Relaxed structures from a DFT study of gaseous ScH; name: scandium monohydride

They can include metastable forms and fragments. An ion may have rearranged or come apart. Learned potentials proposed many of the starting structures.

The neutral form of ScH (1 H and 1 Sc atoms, singlet), relaxed in ωB97X-D3(BJ):
2
pbc="F F F"
Sc 0.475 0.746 0.124
H -0.475 -0.746 -0.124

The cation of ScH (1 H and 1 Sc atoms, charge +1, doublet), relaxed in ωB97X-D3(BJ):
2
pbc="F F F"
Sc 0.465 0.746 0.135
H -0.465 -0.746 -0.135

The anion of ScH (1 H and 1 Sc atoms, charge -1, doublet), relaxed in ωB97X-D3(BJ):
2
pbc="F F F"
Sc 0.538 0.82 0.125
H -0.538 -0.82 -0.125
